Relaxed point defects in MgSi2BeN4 (I-4)

Each is one defect in a periodic cell, named by the atoms that it adds and removes. Nearby atoms may have rearranged, and its site needn't be the most stable one. Unless it was free, the lattice is the bulk crystal's, which may come from another functional.

One interstitial H atom (Be3HMg3N12Si6, net moment 1 μB), relaxed in r2SCAN with the lattice free:
25
Lattice="0.0544 -0.016 -8.2221 -2.1212 2.1531 -12.3147 4.2887 8.5914 -0.0118" pbc="T T T"
Si 0.213 6.293 -18.378
N 1.293 7.413 -17.525
Si -2.084 2.161 -16.438
Mg 0.066 4.33 -16.369
N -1.195 3.172 -15.321
H 1.223 5.983 -14.645
Si 2.24 8.581 -14.44
N 1.077 7.654 -13.475
N 3.371 9.502 -13.454
Mg -2.117 2.151 -12.371
Si 0.025 4.289 -12.366
N -0.903 3.312 -11.251
N 0.974 5.278 -11.308
Si 0.023 2.161 -10.29
Be 2.176 8.634 -10.268
Be 1.75 4.59 -9.963
N -1.125 1.252 -9.314
N 1.165 3.083 -9.31
Si 2.243 6.409 -8.302
N 3.121 7.429 -7.162
N 1.47 5.319 -7.126
Be 0.014 2.158 -6.16
N 0.977 3.36 -5.21
Mg 2.188 6.442 -4.126
N 3.409 7.596 -3.037
